Relaxed crystal structures

NaYBeF6 (P21/m), relaxed in r2SCAN:
{"group": "P2_1/m", "cell": {"a": 5.988, "b": 5.887, "c": 6.733, "beta": 111.45}, "sites": [["Na", "2e", 0.0278, 0.25, 0.1394], ["Y", "2e", 0.3814, 0.25, 0.8173], ["Be", "2e", 0.7587, 0.25, 0.5209], ["F", "2e", 0.5182, 0.25, 0.5509], ["F", "2e", 0.9682, 0.25, 0.743], ["F", "4f", 0.2214, 0.5456, 0.615], ["F", "4f", 0.3051, 0.5011, 0.0455]]}

PbY2F8 (C2/m), relaxed in r2SCAN:
{"group": "C2/m", "cell": {"a": 6.917, "b": 10.297, "c": 4.232, "beta": 101.5}, "sites": [["Pb", "2a", 0, 0, 0], ["Y", "4h", 0, 0.3218, 0.5], ["F", "4g", 0, 0.2502, 0], ["F", "4i", 0.3826, 0, 0.2107], ["F", "8j", 0.1894, 0.137, 0.5724]]}
